Relaxed structures: P-3m1 Ta2C(01-11) on C2/m Y2Si2O7(110)

6 cells of Ta2C(01-11) on 4 of Y2Si2O7(110), with [2-1-10] along [001]; the film is strained by +1.7% and −0.5% in the plane and −0.1% along its normal. The learned potential PET-MAD placed the film on the substrate, for up to three pairs of terminations. DFT then relaxed up to 6 Å on each side of the interface, with the rest of the substrate held and the rest of the film rigid, and the same atoms of each slab alone.

The interface (30 C, 112 O, 32 Si, 60 Ta and 32 Y atoms), relaxed in r2SCAN+rVV10:
266
Lattice="-9.4354 0 0 -3.3193 -11.2112 0 0 0 46.08" pbc="T T F"
O -8.428 -8.483 7.09
O -3.711 -8.483 7.09
O -9.128 -2.878 7.09
O -4.41 -2.878 7.09
O -9.917 -10.81 7.351
O -5.199 -10.81 7.351
O -10.616 -5.205 7.351
O -5.899 -5.205 7.351
Y -6.9 -7.087 7.702
Y -2.183 -7.087 7.702
Y -7.6 -1.481 7.702
Y -2.882 -1.481 7.702
Si -9.254 -9.509 8.034
Si -4.537 -9.509 8.034
Si -9.954 -3.903 8.034
Si -5.236 -3.903 8.034
O -10.387 -8.528 8.761
O -5.67 -8.528 8.761
O -6.369 -2.922 8.761
O -1.651 -2.922 8.761
O -8.302 -10.029 9.291
O -3.584 -10.029 9.291
O -9.001 -4.424 9.291
O -4.284 -4.424 9.291
O -7.595 -6.684 9.703
O -2.878 -6.684 9.703
O -8.294 -1.078 9.703
O -3.577 -1.078 9.703
Si -12.492 -11.098 10.41
Si -7.774 -11.098 10.41
Si -8.473 -5.492 10.41
Si -3.756 -5.492 10.41
Y -10.863 -8.12 10.905
Y -6.145 -8.12 10.905
Y -6.844 -2.514 10.905
Y -2.127 -2.514 10.905
O -9.713 -6.18 11.203
O -4.995 -6.18 11.203
O -5.694 -0.574 11.203
O -0.977 -0.574 11.203
O -11.575 -10.192 11.41
O -6.858 -10.192 11.41
O -7.557 -4.586 11.41
O -2.839 -4.586 11.41
O -9.415 -8.848 12.555
O -4.697 -8.848 12.555
O -7.291 -7.194 12.584
O -2.573 -7.194 12.584
O -10.114 -3.242 12.555
O -5.396 -3.242 12.555
O -7.99 -1.589 12.584
O -3.272 -1.589 12.584
Y -10.135 -10.925 12.983
Y -5.417 -10.925 12.983
Y -10.834 -5.319 12.983
Y -6.116 -5.319 12.983
Si -8.49 -7.849 13.456
Si -3.773 -7.849 13.456
Si -9.19 -2.243 13.456
Si -4.472 -2.243 13.456
O -9.415 -6.705 14.164
O -4.697 -6.705 14.164
O -5.396 -1.099 14.164
O -0.678 -1.099 14.164
O -7.776 -8.731 14.63
O -3.058 -8.731 14.63
O -8.475 -3.125 14.63
O -3.757 -3.125 14.63
O -10.855 -10.757 15.096
O -6.137 -10.757 15.096
O -6.836 -5.151 15.096
O -2.119 -5.151 15.096
Si -11.779 -9.613 15.805
Si -7.061 -9.613 15.805
Si -7.76 -4.008 15.805
Si -3.043 -4.008 15.805
Y -10.135 -6.537 16.278
Y -5.417 -6.537 16.278
Y -6.116 -0.932 16.278
Y -1.398 -0.932 16.278
O -8.261 -10.268 16.676
O -3.543 -10.268 16.676
O -10.855 -8.614 16.706
O -6.137 -8.614 16.706
O -8.96 -4.662 16.676
O -4.242 -4.662 16.676
O -6.836 -3.008 16.706
O -2.119 -3.008 16.706
O -8.715 -7.285 17.938
O -3.998 -7.285 17.938
O -9.415 -1.68 17.938
O -4.697 -1.68 17.938
O -6.591 -5.632 17.967
O -1.874 -5.632 17.967
O -7.291 -0.026 17.967
O -2.573 -0.026 17.967
Y -9.435 -9.362 18.366
Y -4.718 -9.362 18.366
Y -10.135 -3.756 18.366
Y -5.417 -3.756 18.366
Si -7.791 -6.286 18.839
Si -3.073 -6.286 18.839
Si -8.49 -0.68 18.839
Si -3.773 -0.68 18.839
O -8.016 -10.748 19.547
O -3.298 -10.748 19.547
O -8.715 -5.142 19.547
O -3.998 -5.142 19.547
O -7.077 -7.168 20.014
O -2.359 -7.168 20.014
O -7.776 -1.563 20.014
O -3.058 -1.563 20.014
O -10.155 -9.194 20.48
O -5.438 -9.194 20.48
O -6.137 -3.588 20.48
O -1.419 -3.588 20.48
Si -11.08 -8.05 21.188
Si -6.362 -8.05 21.188
Si -7.061 -2.445 21.188
Si -2.344 -2.445 21.188
Y -8.736 -10.58 21.661
Y -4.019 -10.58 21.661
Y -9.435 -4.975 21.661
Y -4.718 -4.975 21.661
O -7.562 -8.705 22.06
O -2.844 -8.705 22.06
O -10.155 -7.051 22.089
O -5.438 -7.051 22.089
O -8.261 -3.099 22.06
O -3.543 -3.099 22.06
O -6.137 -1.446 22.089
O -1.419 -1.446 22.089
O -3.202 -5.748 22.938
O -7.986 -5.736 23.326
O -8.732 -0.125 23.259
O -9.876 -9.726 23.42
O -5.144 -9.627 23.41
O -10.505 -4.189 23.446
O -5.844 -4.12 23.428
O -3.89 -0.128 23.481
Y -3.886 -7.75 23.729
Y -9.442 -2.178 23.738
Y -8.756 -7.797 23.774
Y -4.706 -2.208 23.816
Si -2.383 -4.903 24.046
Si -11.078 -10.461 24.249
Si -7.127 -4.686 24.225
Si -6.315 -10.27 24.332
O -3.248 -3.769 24.806
O -8.035 -3.48 24.819
O -11.98 -9.313 24.981
O -7.276 -9.121 24.997
O -2.07 -6.24 24.991
O -7.05 -0.456 25.149
O -5.456 -10.959 25.612
O -6.652 -5.418 25.617
O -4.866 -7.376 25.748
O -0.893 -2.122 25.915
O -9.369 -7.296 25.961
O -4.933 -1.874 26.022
Si -10.744 -6.536 26.436
Si -6.222 -0.967 26.508
Si -5.567 -6.162 26.578
Si -1.288 -0.713 26.646
Y -3.721 -8.954 26.913
O -10.609 -5.002 27.044
Y -8.7 -3.523 26.959
Y -3.11 -3.32 26.959
Y -7.993 -8.702 27.088
O -3.344 -11.108 27.219
O -9.062 -10.782 27.22
O -4.483 -5.132 27.209
O -7.257 -1.914 27.343
O -2.261 -7.446 27.361
O -6.533 -6.789 27.753
O -2.258 -1.174 27.884
Ta -10.571 -5.143 29.329
Ta -12.232 -10.765 29.406
Ta -9.113 -10.769 29.354
Ta -6.013 -10.773 29.411
C -10.675 -9.294 29.446
C -7.568 -9.276 29.409
C -4.373 -9.289 29.353
Ta -7.47 -5.232 29.424
Ta -4.279 -5.131 29.366
C -9.002 -3.683 29.378
C -2.772 -3.655 29.379
C -5.874 -3.719 29.462
Ta -5.947 -7.833 29.641
Ta -7.404 -2.204 29.606
Ta -2.77 -7.766 29.67
Ta -1.186 -2.211 29.712
Ta -9.152 -7.802 29.838
Ta -4.363 -2.177 29.815
Ta -10.698 -9.502 31.71
Ta -7.545 -9.492 31.675
Ta -4.375 -9.48 31.65
Ta -9.031 -3.88 31.655
Ta -5.891 -3.899 31.702
Ta -2.733 -3.889 31.658
C -5.958 -7.975 31.821
C -2.816 -7.961 31.842
C -7.455 -2.368 31.827
C -1.156 -2.36 31.836
C -9.112 -7.971 31.898
C -4.305 -2.371 31.88
Ta -7.506 -6.439 32.031
Ta -4.393 -6.442 32.035
Ta -9.005 -0.839 32.028
Ta -2.715 -0.817 32.024
Ta -10.692 -6.42 32.053
Ta -5.9 -0.836 32.054
Ta -9.121 -8.226 34.005
Ta -5.976 -8.226 34.005
Ta -2.831 -8.226 34.005
Ta -7.461 -2.62 34.005
Ta -4.316 -2.62 34.005
Ta -1.171 -2.62 34.005
C -10.68 -6.689 34.201
C -7.535 -6.689 34.201
C -4.39 -6.689 34.201
C -9.02 -1.083 34.201
C -5.875 -1.083 34.201
C -2.73 -1.083 34.201
Ta -10.753 -10.761 34.4
Ta -7.608 -10.761 34.4
Ta -4.463 -10.761 34.4
Ta -9.093 -5.156 34.4
Ta -5.948 -5.156 34.4
Ta -2.803 -5.156 34.4
Ta -10.674 -6.929 36.382
Ta -7.529 -6.929 36.382
Ta -4.384 -6.929 36.382
Ta -9.014 -1.324 36.382
Ta -5.869 -1.324 36.382
Ta -2.724 -1.324 36.382
C -10.755 -11.012 36.57
C -7.61 -11.012 36.57
C -4.465 -11.012 36.57
C -9.095 -5.406 36.57
C -5.95 -5.406 36.57
C -2.805 -5.406 36.57
Ta -9.176 -9.492 36.693
Ta -6.031 -9.492 36.693
Ta -2.886 -9.492 36.693
Ta -7.517 -3.887 36.693
Ta -4.372 -3.887 36.693
Ta -1.227 -3.887 36.693
Ta -10.752 -11.132 38.679
Ta -7.607 -11.132 38.679
Ta -4.462 -11.132 38.679
Ta -9.093 -5.526 38.679
Ta -5.948 -5.526 38.679
Ta -2.803 -5.526 38.679
Ta -10.746 -8.207 38.947
Ta -7.601 -8.207 38.947
Ta -4.456 -8.207 38.947
Ta -9.087 -2.602 38.947
Ta -5.942 -2.602 38.947
Ta -2.797 -2.602 38.947
C -9.178 -9.646 38.987
C -6.033 -9.646 38.987
C -2.888 -9.646 38.987
C -7.519 -4.041 38.987
C -4.374 -4.041 38.987
C -1.229 -4.041 38.987

The strained slab of P-3m1 Ta2C(01-11) alone (30 C and 60 Ta atoms), relaxed in r2SCAN+rVV10:
90
Lattice="-9.4354 0 0 -3.3193 -11.2112 0 0 0 23.04" pbc="T T F"
C -10.652 -9.282 6.685
C -7.507 -9.282 6.685
C -4.362 -9.282 6.685
C -8.993 -3.676 6.685
C -5.847 -3.676 6.685
C -2.702 -3.676 6.685
Ta -12.23 -10.759 6.763
Ta -9.085 -10.759 6.763
Ta -5.94 -10.759 6.763
Ta -10.57 -5.153 6.763
Ta -7.425 -5.153 6.763
Ta -4.28 -5.153 6.763
Ta -9.077 -7.822 7.035
Ta -5.932 -7.822 7.035
Ta -2.787 -7.822 7.035
Ta -7.418 -2.217 7.035
Ta -4.273 -2.217 7.035
Ta -1.127 -2.217 7.035
Ta -10.675 -9.504 9.004
Ta -7.53 -9.504 9.004
Ta -4.384 -9.504 9.004
Ta -9.015 -3.898 9.004
Ta -5.87 -3.898 9.004
Ta -2.725 -3.898 9.004
C -9.092 -7.977 9.167
C -5.947 -7.977 9.167
C -2.802 -7.977 9.167
C -7.433 -2.372 9.167
C -4.287 -2.372 9.167
C -1.142 -2.372 9.167
Ta -10.659 -6.446 9.361
Ta -7.513 -6.446 9.361
Ta -4.368 -6.446 9.361
Ta -8.999 -0.84 9.361
Ta -5.854 -0.84 9.361
Ta -2.709 -0.84 9.361
Ta -9.105 -8.237 11.324
Ta -5.96 -8.237 11.324
Ta -2.814 -8.237 11.324
Ta -7.445 -2.631 11.324
Ta -4.3 -2.631 11.324
Ta -1.155 -2.631 11.324
C -10.664 -6.7 11.52
C -7.519 -6.7 11.52
C -4.374 -6.7 11.52
C -9.004 -1.095 11.52
C -5.859 -1.095 11.52
C -2.714 -1.095 11.52
Ta -10.737 -10.773 11.718
Ta -7.592 -10.773 11.718
Ta -4.446 -10.773 11.718
Ta -9.077 -5.167 11.718
Ta -5.932 -5.167 11.718
Ta -2.787 -5.167 11.718
Ta -10.658 -6.941 13.7
Ta -7.513 -6.941 13.7
Ta -4.368 -6.941 13.7
Ta -8.998 -1.335 13.7
Ta -5.853 -1.335 13.7
Ta -2.708 -1.335 13.7
C -10.739 -11.023 13.888
C -7.594 -11.023 13.888
C -4.449 -11.023 13.888
C -9.079 -5.418 13.888
C -5.934 -5.418 13.888
C -2.789 -5.418 13.888
Ta -9.16 -9.504 14.012
Ta -6.015 -9.504 14.012
Ta -2.87 -9.504 14.012
Ta -7.501 -3.898 14.012
Ta -4.356 -3.898 14.012
Ta -1.21 -3.898 14.012
Ta -10.736 -11.143 15.998
Ta -7.591 -11.143 15.998
Ta -4.446 -11.143 15.998
Ta -9.077 -5.537 15.998
Ta -5.932 -5.537 15.998
Ta -2.787 -5.537 15.998
C -9.162 -9.658 16.306
C -6.017 -9.658 16.306
C -2.872 -9.658 16.306
Ta -10.73 -8.219 16.265
Ta -7.585 -8.219 16.265
Ta -4.44 -8.219 16.265
C -7.503 -4.052 16.306
C -4.358 -4.052 16.306
C -1.213 -4.052 16.306
Ta -9.071 -2.613 16.265
Ta -5.926 -2.613 16.265
Ta -2.78 -2.613 16.265
